Relaxed structures from a DFT study of interstitial Cl in InAl7N8 (Cm)

They can include metastable forms and reference structures, such as a clean host or a free molecule. Learned potentials proposed many of the starting structures, and made any amorphous part.

A periodic cell (Al28ClIn4N32, charge -1), relaxed in r2SCAN:
65
Lattice="-5.0701 6.3149 5.4776 5.0701 6.3149 -5.4776 -5.1002 6.3149 -5.4806" pbc="T T T"
Al -0.068 11.031 -8.209
Al -2.61 9.469 -7.373
N -0.721 9.471 -7.438
Al -2.514 12.668 -7.352
N -0.59 12.641 -7.313
Al -2.68 15.869 -7.117
In 5.009 6.353 -5.464
In 0.08 9.393 -5.481
N -3.086 9.464 -5.548
N -2.938 12.63 -5.513
Al -0.028 12.635 -5.451
N -3.027 6.296 -5.445
Al -4.988 9.549 -5.445
N 2.176 9.649 -5.397
In -5.04 12.592 -5.445
N -3.25 15.791 -5.343
Cl 2.296 6.945 -5.057
Al -2.447 11.017 -4.671
N -0.653 7.705 -4.489
Al -2.55 7.887 -4.533
N -0.593 11.131 -4.518
Al -2.559 14.198 -4.497
N -5.728 14.279 -4.451
N -5.831 17.259 -4.487
N -5.453 8.127 -4.393
N -5.743 10.936 -4.383
Al 2.969 8.616 -4.027
N -3.102 10.896 -2.985
N 1.879 4.759 -2.786
Al -0.04 4.733 -2.726
N -3.104 7.873 -2.692
Al -0.006 7.87 -2.726
Al -0.048 11.05 -2.735
Al -5.12 14.211 -2.709
N -3.2 14.176 -2.66
N -3.229 4.707 -2.643
Al -4.971 7.908 -2.646
N 1.903 8.008 -2.554
Al -4.99 11.048 -2.568
N -5.877 9.439 -1.984
N -0.776 12.594 -1.958
N -0.681 6.298 -1.926
Al -2.696 12.435 -1.93
N -5.835 12.68 -1.893
Al -2.489 3.144 -1.757
N -0.574 3.145 -1.778
Al -2.57 6.297 -1.792
Al -2.498 9.463 -1.832
N -0.582 9.465 -1.822
Al -7.679 12.653 -1.814
N -3.845 11.482 -0.693
Al -5.302 12.462 -0.053
N -3.157 6.328 0.034
N -2.899 9.235 0.003
In -5.016 9.512 -0.01
Al -0.093 9.457 0.05
Al -2.651 10.918 0.803
Al -2.523 4.879 1.001
N -5.757 7.786 1.002
Al -2.502 7.807 0.996
Al -7.715 11.036 1.034
N -5.89 11.082 1.088
N -3.205 4.763 2.803
Al -5.139 7.862 2.755
N -3.229 7.873 2.759

A periodic cell (Al28ClIn4N32, charge -1), relaxed in r2SCAN:
65
Lattice="-5.0701 6.3149 5.4776 5.0701 6.3149 -5.4776 -5.1002 6.3149 -5.4806" pbc="T T T"
Al -0.037 11.04 -8.237
N -0.728 9.518 -7.437
Al -2.606 9.451 -7.338
N -0.612 12.598 -7.332
Al -2.527 12.672 -7.338
N -3.066 12.734 -5.554
N -3.181 9.354 -5.545
N 2.164 9.517 -5.48
Al -0.109 12.58 -5.463
N -3.155 15.826 -5.531
In 0.007 9.571 -5.447
N 1.907 6.337 -5.339
Al 0.014 6.378 -5.343
N -5.363 10.932 -4.67
Al -2.902 11.042 -4.724
N -1.041 11.176 -4.653
Al -2.528 7.876 -4.561
Al -2.558 14.234 -4.575
N -0.656 7.858 -4.454
Al 2.566 7.924 -4.517
N -5.734 7.972 -4.512
N -5.742 17.273 -4.507
N -5.795 14.358 -4.444
N -3.193 4.72 -2.754
Al -5.069 7.811 -2.779
N -3.202 7.811 -2.785
Cl 0.908 10.984 -2.815
Al -1.149 11.071 -2.77
N -3.201 14.344 -2.797
Al -0.006 4.755 -2.733
N 1.901 4.758 -2.707
Al -0.049 7.952 -2.711
N 1.918 7.962 -2.718
Al -5.153 11.007 -2.746
N -3.129 11.009 -2.71
N -6.972 11.163 -2.741
Al -5.06 14.342 -2.742
N -0.722 6.321 -2.025
N -0.576 3.144 -1.89
Al -2.483 3.186 -1.862
Al -2.602 6.284 -1.865
N -5.541 9.316 -1.9
Al -7.47 9.538 -1.877
N -1.044 12.747 -1.922
Al -7.309 12.689 -1.82
Al -2.928 12.768 -1.757
Al -2.744 9.313 -1.746
N -0.884 9.357 -1.744
N -5.316 12.811 -1.712
Al 0.029 3.062 -0.076
In -0.037 6.452 -0.087
N -8.013 12.626 -0.062
N -3.13 6.272 0.01
Al -0.069 9.487 -0.022
In -5.109 9.468 0.089
N -3.029 9.459 0.1
Al -2.265 4.748 0.933
Al -7.63 11.067 0.914
N -5.753 7.736 1.003
Al -2.567 7.864 0.979
Al -2.525 11.057 0.964
N -5.758 11.197 1.013
Al -5.14 7.807 2.748
N -3.171 7.821 2.782
In -5.05 6.288 5.336

A periodic cell (Al56ClIn8N64, charge -1), relaxed in r2SCAN:
129
Lattice="-10.1702 -6.3149 -0.003 10.1702 -6.3149 0.003 0.0301 -6.3149 10.9582" pbc="T T T"
N -2.888 -9.481 0.02
Al -0.018 -9.49 0.031
N 1.944 -9.472 0.032
In 4.997 -9.478 0.032
N 2.122 -6.304 0.002
Al -0.042 -3.153 0.003
In -4.994 -9.478 0.071
Al -5.012 -6.28 0.102
N -3.073 -6.317 0.071
Al 5.011 -6.308 0.072
N 6.943 -6.304 0.08
N -3.072 -3.167 0.079
Al -7.592 -7.886 0.929
Al 2.535 -4.712 0.944
Al -2.497 -11.06 0.966
Al 2.544 -11.06 0.975
N -0.618 -10.98 1.005
N -0.61 -8.016 1.025
Al -2.482 -7.903 0.971
Al 2.524 -7.879 0.971
Al 7.605 -7.894 0.966
N -5.711 -7.769 1.016
N 4.396 -7.771 1.046
N 4.403 -4.839 1.038
Al -2.514 -4.73 0.982
N -0.639 -4.613 1.023
N -0.681 -1.684 0.991
N -5.755 -4.856 1.059
N -8.259 -7.909 2.742
Al 0 -1.592 2.728
N -3.168 -11.075 2.755
Al 0.008 -11.033 2.758
N 1.913 -11.022 2.781
Al -5.089 -7.881 2.76
N -3.167 -7.888 2.768
Al 0.004 -7.918 2.775
N 1.916 -7.911 2.783
Al 5.082 -7.875 2.777
N 7.002 -7.873 2.78
Al -5.083 -4.758 2.764
N -3.166 -4.754 2.766
Al 5.074 -4.757 2.757
Al 0.006 -4.721 2.757
N 1.91 -4.722 2.765
N -0.694 -9.483 3.544
N -5.811 -6.323 3.501
N 4.383 -6.305 3.524
N -0.679 -3.151 3.51
Al -2.458 -12.629 3.646
Al 2.475 -12.629 3.646
Al -7.595 -9.473 3.646
Al -2.585 -9.491 3.643
N 4.536 -9.492 3.648
Al 7.611 -9.476 3.644
Al -2.499 -6.31 3.646
N -0.543 -12.632 3.657
N -5.679 -9.474 3.652
Al 2.616 -9.468 3.676
N -0.575 -6.31 3.66
Al 2.498 -6.315 3.671
In -4.976 -12.562 5.441
N -3.073 -6.268 5.434
N -2.873 -12.608 5.471
Al -0.005 -12.615 5.523
N 1.96 -12.62 5.513
In 5.003 -12.597 5.463
N -8.032 -9.478 5.492
Al -5.159 -9.501 5.496
N -3.231 -9.527 5.455
Al 5.184 -9.506 5.462
N 7.117 -9.507 5.481
In 0.062 -9.393 5.524
N 2.174 -9.427 5.509
Al -0.02 -6.35 5.522
N 1.954 -6.348 5.522
In 0.014 -3.16 5.482
Al -2.745 -7.901 6.247
N 4.716 -8.011 6.321
N -0.948 -7.762 6.32
Al -2.537 -14.211 6.437
Al 2.559 -14.21 6.444
Al 7.667 -11.077 6.419
Al -2.481 -11.036 6.418
N -0.635 -14.091 6.49
Al -7.627 -11.084 6.454
N -0.603 -11.122 6.494
N -5.753 -10.95 6.507
Al 2.558 -11.011 6.458
N 4.437 -10.903 6.498
N -5.712 -8.01 6.494
Al 2.822 -7.874 6.452
N -0.623 -4.874 6.492
Cl 0.975 -8.053 8.119
N -3.151 -14.231 8.244
Al 0.004 -14.189 8.234
N 1.928 -14.181 8.246
N -3.166 -11.055 8.185
Al 5.13 -11.062 8.217
Al -5.042 -10.996 8.23
N 7.003 -11.017 8.196
Al -5.075 -7.911 8.236
N -3.092 -7.926 8.242
Al -1.056 -7.895 8.205
Al 5.03 -7.918 8.239
N -8.24 -11.09 8.276
Al -0.012 -11.032 8.268
N 1.946 -11.021 8.271
N 3.204 -7.775 8.272
Al -0.01 -4.791 8.252
N -0.695 -12.634 8.991
N -5.767 -9.442 8.995
Al -2.482 -15.778 9.118
N -0.544 -15.791 9.135
Al 2.497 -15.784 9.13
N 4.562 -12.662 9.141
Al -2.612 -12.647 9.126
Al 2.616 -12.606 9.128
N 4.598 -9.617 9.108
Al 2.716 -9.404 9.122
N -0.921 -6.223 9.051
Al -7.3 -12.561 9.179
Al 7.427 -12.513 9.216
Al -2.638 -9.626 9.236
N -0.82 -9.598 9.238
N -5.391 -12.433 9.289
N -8 -12.622 10.95
In 0.027 -12.621 10.94
In 0.067 -6.354 10.873
N 1.967 -9.447 10.951

A periodic cell (Al56ClIn8N64, atomic moments summing to 0.8 μB), relaxed in r2SCAN:
129
Lattice="-10.1702 -6.3149 -0.003 10.1702 -6.3149 0.003 0.0301 -6.3149 10.9582" pbc="T T T"
In -5.061 -9.469 -0.001
N -2.95 -9.474 0.014
N 1.934 -9.468 0.042
N -8.046 -6.315 -0.001
Al -5.101 -6.315 0.036
N -3.141 -6.315 0.035
In 0.012 -6.315 0.012
N 2.12 -6.315 0.022
Al 5.065 -6.315 0.049
N 7.023 -6.315 0.043
In -5.061 -3.162 -0.001
N -2.95 -3.157 0.014
N 1.934 -3.162 0.042
Al -0.007 -9.466 0.052
Al -0.007 -3.163 0.053
Al -2.525 -7.903 0.95
Al 2.546 -11.052 0.954
Al -2.504 -11.05 0.952
N -0.631 -10.939 1.02
N -0.649 -8.004 1.035
Al -7.624 -7.893 0.951
Al 2.556 -7.895 0.958
Al 7.666 -7.896 0.955
N -5.75 -7.779 1.002
N 4.437 -7.792 1.011
N -5.75 -4.851 1.003
N 4.436 -4.839 1.012
Al -2.525 -4.728 0.95
Al 2.556 -4.735 0.958
N -0.649 -4.626 1.035
N -0.632 -1.69 1.02
Al -5.01 -11.044 2.722
Al 5.046 -11.05 2.742
Al -5.124 -7.896 2.739
N -3.222 -7.909 2.736
Al 5.16 -7.902 2.724
N -3.223 -4.722 2.736
N -3.112 -11.052 2.752
Al 0.007 -11.022 2.769
N 1.923 -11.023 2.772
N -8.247 -7.922 2.769
Al -0.016 -7.875 2.787
N 1.92 -7.876 2.778
N 7.058 -7.894 2.755
Al -0.016 -4.756 2.788
N 1.92 -4.755 2.779
Al 0.007 -1.608 2.769
N 4.585 -6.316 3.419
N -0.678 -9.453 3.547
N -5.786 -6.316 3.509
Al -2.634 -6.316 3.527
Al 2.709 -6.315 3.547
N -0.678 -3.177 3.547
Al -2.463 -12.63 3.649
Al -2.567 -9.468 3.648
N -0.754 -6.315 3.636
N -0.54 -12.63 3.662
Al 2.483 -12.63 3.651
Al -7.576 -9.496 3.655
N -5.66 -9.486 3.652
N 4.51 -9.459 3.656
Al 7.603 -9.477 3.651
Al 2.594 -9.449 3.658
N 2.958 -6.316 5.387
In -5.002 -12.63 5.469
N -2.894 -12.63 5.483
Al 0 -12.629 5.518
N 1.969 -12.63 5.511
In 5.052 -12.63 5.472
N -8.01 -9.501 5.497
Al -5.079 -9.479 5.489
N -3.174 -9.512 5.466
Al 5.092 -9.466 5.492
In 0.032 -9.4 5.515
N 2.16 -9.444 5.5
N 6.996 -9.432 5.468
N -2.957 -6.315 5.482
In 0.033 -3.228 5.516
Al -1.028 -6.314 5.553
Cl 0.994 -6.313 6.036
Al -2.498 -14.204 6.434
Al 2.566 -14.219 6.442
Al -2.498 -11.056 6.434
Al 2.566 -11.041 6.442
N -0.611 -14.11 6.489
N -0.611 -11.148 6.489
Al -7.413 -11.022 6.451
N -5.559 -10.886 6.543
N 4.466 -10.933 6.497
Al 7.425 -10.923 6.519
N 4.612 -8.058 6.547
N -5.704 -8.011 6.495
Al -2.745 -8.021 6.516
Al 2.757 -7.924 6.454
N -0.942 -7.916 6.589
N -0.942 -4.712 6.589
Al 0.019 -14.2 8.239
N 1.938 -14.195 8.249
N -8.224 -11.057 8.232
Al 0.019 -11.059 8.239
N 1.938 -11.064 8.249
Al 10.156 -11.07 8.218
Al -0.014 -7.875 8.215
N 1.946 -7.889 8.235
Al -5.011 -14.237 8.273
N -3.103 -14.229 8.265
Al 5.033 -14.23 8.28
Al -5.012 -11.023 8.273
N -3.104 -11.031 8.265
Al 5.033 -11.029 8.279
N 6.921 -11.023 8.322
N -3.249 -7.922 8.319
N -0.657 -12.63 9.009
N -5.788 -9.488 9.025
N 4.382 -9.457 9.027
N -0.708 -6.315 8.996
Al 2.502 -15.797 9.149
Al -7.543 -12.63 9.124
N -5.611 -12.63 9.147
Al -2.538 -12.63 9.145
Al 2.59 -12.63 9.149
Al 7.565 -12.63 9.146
Al 2.502 -9.463 9.149
Al -2.452 -15.791 9.152
N -0.535 -15.793 9.167
N 4.496 -12.63 9.165
Al -2.452 -9.469 9.152
N -0.535 -9.467 9.167
In -10.124 -12.63 10.941

A periodic cell (Al28ClIn4N32, charge +1), relaxed in HSE06:
65
Lattice="-5.0701 6.3149 5.4776 5.0701 6.3149 -5.4776 -5.1002 6.3149 -5.4806" pbc="T T T"
Al -0.01 10.999 -8.142
N -0.728 9.43 -7.431
Al -2.611 9.439 -7.293
Al -2.516 12.601 -7.328
N -0.604 12.61 -7.309
Al -2.623 15.757 -7.33
N 2.584 6.416 -5.543
In 0.003 9.4 -5.481
N 2.115 9.445 -5.48
Al -5.1 9.506 -5.476
N -3.196 9.508 -5.475
N -2.981 12.612 -5.502
Al -0.04 12.606 -5.457
N -3.191 15.714 -5.503
Al -2.543 11.049 -4.555
Al -2.543 14.179 -4.569
N -5.58 8.026 -4.458
Al -2.727 7.998 -4.458
Al 2.731 8.008 -4.484
N -5.759 10.938 -4.485
N -0.669 11.12 -4.511
N -5.753 14.28 -4.494
N -5.567 17.188 -4.456
N -0.874 7.842 -4.445
Al -0.042 7.846 -2.778
N 1.911 7.846 -2.779
Al -0.006 11.005 -2.783
N -3.203 4.687 -2.658
Al -0.041 4.723 -2.749
N 1.935 4.698 -2.713
Al -5.088 7.904 -2.674
Al -5.13 11.043 -2.73
N -3.179 11.049 -2.715
Al -5.128 14.187 -2.743
N -3.184 14.195 -2.747
N -3.208 7.908 -2.646
N -0.702 6.29 -1.984
N -5.805 9.474 -1.955
Al -7.737 12.606 -1.996
Al -2.439 12.637 -1.986
N -0.571 12.611 -2.035
N -5.844 12.625 -1.902
Al -2.497 3.119 -1.83
N -0.584 3.135 -1.83
Al -2.594 6.294 -1.824
N -0.577 9.444 -1.84
Al -2.489 9.472 -1.821
N -3.157 6.29 0.015
In 0.02 6.29 -0.032
N -2.937 9.445 0.008
Al 0.005 9.391 -0.01
In -5.069 9.485 -0.008
N -8.018 12.615 -0.026
In -0.013 12.609 -0.03
Al -6.103 12.652 -0.023
Cl -4.011 12.164 0.348
Al -2.532 4.721 0.915
Al -2.524 7.854 0.918
N -5.739 7.777 0.971
Al -7.802 10.922 0.998
N -5.953 11.068 1.041
Al -2.306 10.847 1.058
N -3.192 4.684 2.704
Al -5.071 7.897 2.697
N -3.189 7.9 2.708

A periodic cell (Al28ClIn4N32, net moment 1 μB), relaxed in HSE06:
65
Lattice="-5.0701 6.3149 5.4776 5.0701 6.3149 -5.4776 -5.1002 6.3149 -5.4806" pbc="T T T"
Al -0.033 11.046 -8.27
N -0.548 9.431 -7.547
Al 2.368 9.45 -7.478
Al -2.433 9.453 -7.375
Al -2.507 12.57 -7.29
N -0.594 12.597 -7.296
Al -2.61 15.751 -7.295
Cl -4.115 8.905 -5.784
In -5.085 6.34 -5.452
N -2.941 6.305 -5.467
N 2.122 9.44 -5.495
In -0.013 9.455 -5.507
In -5.075 12.502 -5.493
N -2.963 12.57 -5.463
Al -5.118 15.747 -5.459
N -3.166 15.759 -5.455
N -2.195 9.548 -5.405
Al -2.549 14.175 -4.554
Al -2.343 7.836 -4.499
Al -2.335 11.13 -4.456
N -5.733 14.242 -4.543
N -5.763 17.23 -4.519
N -0.449 7.688 -4.444
Al 2.294 7.726 -4.445
N -6.053 7.847 -4.379
N -5.945 10.948 -4.441
N -0.447 11.216 -4.423
N -3.231 4.757 -2.785
Al -5.147 7.878 -2.768
N -3.185 7.889 -2.777
Al -5.126 10.987 -2.772
N -3.181 11.01 -2.759
Al -5.099 14.136 -2.802
N -3.222 14.133 -2.774
Al -0.068 4.693 -2.743
N 1.899 4.693 -2.712
Al -0.014 7.829 -2.657
Al 0.01 11.066 -2.651
N 1.855 7.822 -2.609
N -0.862 3.154 -1.974
N -0.729 6.26 -1.954
N -5.792 9.437 -1.971
Al -2.612 6.298 -1.86
Al -2.51 9.447 -1.868
N -0.718 12.63 -1.928
N -0.596 9.45 -1.827
Al -7.581 12.626 -1.827
N -5.671 12.584 -1.848
Al -2.61 12.596 -1.832
Al -1.036 3.096 0.023
Al -5.065 6.344 0.005
N -3.158 6.339 -0.025
In -5.058 9.435 -0.025
N -2.957 9.437 -0.036
Al -5.099 12.537 -0.012
N -3.196 12.522 -0.014
Al -2.506 7.876 0.909
Al -7.609 11.029 0.918
Al -2.535 10.995 0.928
Al -2.708 4.818 1.013
N -5.745 7.765 0.989
N -5.739 11.109 0.979
Al -5.121 7.886 2.749
N -3.135 7.867 2.709
N -3.179 4.735 2.839

A periodic cell (Al28ClIn4N32, charge -1), relaxed in HSE06:
65
Lattice="-5.0701 6.3149 5.4776 5.0701 6.3149 -5.4776 -5.1002 6.3149 -5.4806" pbc="T T T"
Al -0.041 11.045 -8.263
N -0.538 9.428 -7.569
Al 2.335 9.464 -7.475
Al -2.439 9.455 -7.3
Al -2.511 12.573 -7.279
N -0.598 12.597 -7.282
Al -2.606 15.749 -7.284
Cl -4.216 8.701 -5.923
N 2.122 9.439 -5.491
In -0.056 9.486 -5.491
In -5.059 12.48 -5.498
N -2.949 12.576 -5.451
Al -5.117 15.744 -5.458
In -5.097 6.327 -5.429
N -2.148 9.569 -5.411
N -3.166 15.759 -5.445
Al -2.368 7.902 -4.552
N -5.717 14.228 -4.556
Al -2.291 11.099 -4.481
Al -2.538 14.175 -4.542
N -5.773 17.217 -4.512
N -0.444 7.679 -4.437
Al 2.259 7.729 -4.437
N -5.931 10.924 -4.45
N -0.384 11.279 -4.384
N -6.092 7.828 -4.338
N -3.245 4.776 -2.794
Al -5.153 7.876 -2.76
N -3.191 7.903 -2.79
Al -5.114 10.981 -2.778
N -3.172 11.012 -2.764
Al -5.098 14.14 -2.806
N -3.221 14.131 -2.77
Al -0.076 4.707 -2.749
N 1.895 4.694 -2.705
Al -0.026 7.833 -2.66
N 1.842 7.827 -2.589
Al 0.025 11.087 -2.635
N -0.909 3.195 -2.018
N -5.787 9.439 -1.962
Al -2.615 6.311 -1.877
N -0.734 6.268 -1.948
Al -2.511 9.454 -1.873
N -5.662 12.581 -1.857
N -0.723 12.636 -1.91
N -0.595 9.459 -1.826
Al -7.571 12.619 -1.831
Al -2.607 12.591 -1.834
Al -1.029 3.07 0.014
N -3.141 6.345 -0.039
Al -5.048 6.366 0.02
In -5.052 9.441 -0.018
N -2.953 9.435 -0.037
Al -5.104 12.548 -0.013
N -3.2 12.516 -0.015
N -8.001 12.604 0.006
Al -2.488 7.872 0.902
Al -7.6 11.033 0.92
Al -2.542 10.992 0.937
Al -2.714 4.812 1.004
N -5.735 7.786 1.003
N -5.733 11.115 0.97
N -3.107 7.854 2.688
N -3.16 4.726 2.843
Al -5.114 7.903 2.779

A periodic cell (Al28ClIn4N32, charge +1), relaxed in DD-RSH-CAM:
65
Lattice="-5.0701 6.3149 5.4776 5.0701 6.3149 -5.4776 -5.1002 6.3149 -5.4806" pbc="T T T"
Al -0.01 10.997 -8.146
N -0.73 9.431 -7.433
Al -2.612 9.438 -7.293
Al -2.514 12.6 -7.327
N -0.603 12.609 -7.311
Al -2.623 15.758 -7.331
N 2.58 6.423 -5.548
In 0 9.403 -5.481
N 2.114 9.446 -5.48
Al -5.1 9.505 -5.472
N -3.195 9.507 -5.472
N -2.981 12.611 -5.503
Al -0.041 12.606 -5.456
N -3.191 15.715 -5.501
Al -2.542 11.051 -4.555
Al -2.542 14.177 -4.571
N -5.586 8.027 -4.459
Al -2.719 7.998 -4.457
Al 2.73 8.011 -4.486
N -5.759 10.935 -4.484
N -0.669 11.123 -4.508
N -5.754 14.281 -4.492
N -5.577 17.186 -4.455
N -0.873 7.839 -4.446
Al -0.044 7.845 -2.779
N 1.912 7.846 -2.78
Al -0.006 11.008 -2.783
N -3.205 4.685 -2.661
Al -0.045 4.725 -2.749
N 1.935 4.696 -2.711
Al -5.089 7.906 -2.678
Al -5.132 11.042 -2.731
N -3.177 11.051 -2.714
Al -5.13 14.189 -2.743
N -3.183 14.196 -2.749
N -3.209 7.908 -2.65
N -0.705 6.291 -1.987
N -5.805 9.473 -1.957
Al -7.732 12.607 -1.995
Al -2.437 12.639 -1.989
N -0.572 12.611 -2.034
N -5.845 12.624 -1.9
Al -2.497 3.12 -1.828
N -0.584 3.135 -1.83
Al -2.596 6.294 -1.826
N -0.577 9.445 -1.839
Al -2.488 9.471 -1.819
N -3.156 6.289 0.015
In 0.016 6.29 -0.032
N -2.936 9.441 0.008
Al 0.004 9.393 -0.006
In -5.072 9.486 -0.008
N -8.013 12.615 -0.024
Al -6.101 12.649 -0.02
In -0.014 12.607 -0.027
Cl -3.998 12.166 0.341
Al -2.53 4.719 0.915
Al -2.523 7.854 0.918
N -5.738 7.775 0.972
Al -7.793 10.92 1
N -5.952 11.07 1.042
Al -2.312 10.839 1.06
N -3.192 4.687 2.705
Al -5.07 7.894 2.697
N -3.189 7.897 2.709

A periodic cell (Al28ClIn4N32, net moment 1 μB), relaxed in DD-RSH-CAM:
65
Lattice="-5.0701 6.3149 5.4776 5.0701 6.3149 -5.4776 -5.1002 6.3149 -5.4806" pbc="T T T"
Al -0.032 11.043 -8.269
N -0.551 9.432 -7.544
Al 2.376 9.45 -7.479
Al -2.435 9.453 -7.376
Al -2.507 12.572 -7.288
N -0.594 12.595 -7.295
Al -2.612 15.751 -7.298
Cl -4.115 8.898 -5.787
In -5.088 6.343 -5.455
N -2.94 6.303 -5.467
N 2.131 9.44 -5.495
In -0.008 9.453 -5.506
In -5.08 12.506 -5.493
N -2.963 12.571 -5.462
Al -5.119 15.749 -5.457
N -3.164 15.759 -5.456
N -2.197 9.549 -5.403
Al -2.548 14.174 -4.553
Al -2.346 7.834 -4.499
Al -2.337 11.132 -4.456
N -5.735 14.247 -4.539
N -5.762 17.23 -4.517
N -0.454 7.689 -4.445
Al 2.302 7.726 -4.444
N -6.052 7.85 -4.376
N -5.944 10.945 -4.441
N -0.452 11.212 -4.426
N -3.231 4.755 -2.785
Al -5.15 7.879 -2.766
N -3.184 7.888 -2.774
Al -5.128 10.986 -2.772
N -3.18 11.011 -2.757
Al -5.099 14.141 -2.8
N -3.223 14.136 -2.774
Al -0.07 4.695 -2.746
N 1.9 4.694 -2.713
Al -0.014 7.828 -2.661
Al 0.009 11.066 -2.657
N 1.854 7.822 -2.611
N -0.86 3.154 -1.976
N -0.729 6.261 -1.957
N -5.794 9.438 -1.972
Al -2.611 6.295 -1.859
Al -2.51 9.447 -1.865
N -0.72 12.627 -1.933
N -0.596 9.449 -1.828
Al -7.58 12.624 -1.826
N -5.671 12.586 -1.848
Al -2.611 12.599 -1.832
Al -1.03 3.095 0.024
Al -5.065 6.34 0.008
N -3.158 6.338 -0.022
In -5.061 9.436 -0.023
N -2.957 9.438 -0.035
Al -5.098 12.539 -0.009
N -3.196 12.524 -0.012
Al -2.506 7.878 0.909
Al -7.607 11.03 0.918
Al -2.533 10.995 0.927
Al -2.703 4.817 1.013
N -5.746 7.761 0.988
N -5.74 11.113 0.978
Al -5.124 7.882 2.747
N -3.135 7.866 2.709
N -3.181 4.735 2.836

A periodic cell (Al28ClIn4N32, charge -1), relaxed in DD-RSH-CAM:
65
Lattice="-5.0701 6.3149 5.4776 5.0701 6.3149 -5.4776 -5.1002 6.3149 -5.4806" pbc="T T T"
Al -0.039 11.042 -8.263
N -0.539 9.43 -7.567
Al 2.341 9.464 -7.476
Al -2.438 9.456 -7.299
Al -2.511 12.573 -7.278
N -0.598 12.596 -7.282
Al -2.607 15.75 -7.286
Cl -4.22 8.696 -5.925
N 2.127 9.439 -5.491
In -0.06 9.484 -5.489
In -5.063 12.486 -5.497
N -2.949 12.575 -5.451
Al -5.118 15.745 -5.456
In -5.099 6.331 -5.432
N -2.152 9.566 -5.411
N -3.164 15.758 -5.445
Al -2.369 7.901 -4.552
N -5.718 14.233 -4.552
Al -2.292 11.095 -4.485
Al -2.536 14.172 -4.543
N -5.771 17.219 -4.511
N -0.447 7.678 -4.437
Al 2.268 7.729 -4.436
N -5.931 10.924 -4.448
N -0.388 11.276 -4.387
N -6.091 7.832 -4.336
Al -0.079 4.708 -2.75
N -3.244 4.773 -2.794
Al -5.156 7.877 -2.758
N -3.191 7.903 -2.788
Al -5.116 10.98 -2.777
N -3.171 11.011 -2.764
Al -5.097 14.145 -2.805
N -3.221 14.133 -2.771
N 1.896 4.694 -2.705
Al -0.025 7.83 -2.663
N 1.841 7.826 -2.592
Al 0.025 11.088 -2.64
N -0.907 3.195 -2.018
N -0.735 6.268 -1.951
N -5.789 9.44 -1.963
Al -2.615 6.31 -1.876
Al -2.509 9.454 -1.871
N -5.66 12.582 -1.856
N -0.726 12.634 -1.915
N -0.594 9.458 -1.827
Al -7.569 12.618 -1.83
Al -2.608 12.591 -1.836
Al -1.028 3.071 0.018
N -3.141 6.345 -0.036
Al -5.048 6.363 0.023
In -5.055 9.442 -0.017
N -2.953 9.436 -0.036
Al -5.102 12.549 -0.009
N -3.199 12.518 -0.013
N -8 12.603 0.005
Al -2.488 7.874 0.904
Al -7.6 11.035 0.92
Al -2.539 10.991 0.936
Al -2.708 4.811 1.004
N -5.735 7.783 1.002
N -5.734 11.118 0.971
N -3.106 7.853 2.688
N -3.162 4.727 2.84
Al -5.118 7.9 2.776

A periodic cell (Al28ClIn4N32, atomic moments summing to 0.8 μB), relaxed in r2SCAN:
65
Lattice="-5.0701 6.3149 5.4776 5.0701 6.3149 -5.4776 -5.1002 6.3149 -5.4806" pbc="T T T"
Al -0.029 10.988 -8.136
N -0.747 9.419 -7.437
Al -2.628 9.456 -7.342
Al -2.525 12.604 -7.348
N -0.61 12.608 -7.306
Al -2.625 15.754 -7.311
In 0.014 9.34 -5.493
N 2.129 9.414 -5.461
Al -5.079 9.502 -5.477
N -3.172 9.494 -5.505
In -5.073 12.594 -5.505
N -2.967 12.594 -5.516
Al -0.033 12.59 -5.458
N -3.211 15.68 -5.493
N 2.897 6.392 -5.403
Al -2.522 11.032 -4.571
Al -2.721 7.974 -4.467
Al 2.753 7.971 -4.455
N -5.762 10.919 -4.49
N -0.65 11.085 -4.541
Al -2.552 14.152 -4.55
N -5.756 14.27 -4.498
N -0.859 7.786 -4.436
N -5.53 8.067 -4.419
N -5.535 17.155 -4.443
Al -0.06 4.72 -2.765
N 1.9 4.733 -2.778
Al -0.037 7.829 -2.771
N 1.906 7.853 -2.758
N -3.153 11.023 -2.77
Al -0.014 10.977 -2.801
Al -5.135 11.043 -2.732
Al -5.152 14.165 -2.743
N -3.188 14.164 -2.713
N -3.23 4.666 -2.609
Al -5.073 7.91 -2.649
N -3.193 7.891 -2.641
N -0.54 12.587 -2.077
N -0.709 6.28 -1.974
Al -7.787 12.607 -2.001
N -5.947 12.626 -1.977
N -5.805 9.475 -1.932
Al -2.425 12.609 -1.889
Al -2.493 3.097 -1.811
N -0.58 3.123 -1.819
Al -2.595 6.278 -1.815
N -0.586 9.426 -1.848
Al -2.495 9.468 -1.827
Cl -4.107 12.064 -0.3
N -3.151 6.287 0.025
Al -0.013 9.379 -0.012
In -5.068 9.499 0.03
N -2.919 9.462 0.011
N -8.032 12.597 -0.02
Al -6.122 12.567 0.022
In 0.001 12.615 -0.03
Al -2.534 4.704 0.926
Al -2.523 7.872 0.92
N -5.75 7.754 0.962
Al -7.863 10.885 1.031
Al -2.329 10.998 0.976
N -6.042 11.006 1.107
N -3.208 4.661 2.706
Al -5.088 7.888 2.687
N -3.217 7.914 2.694
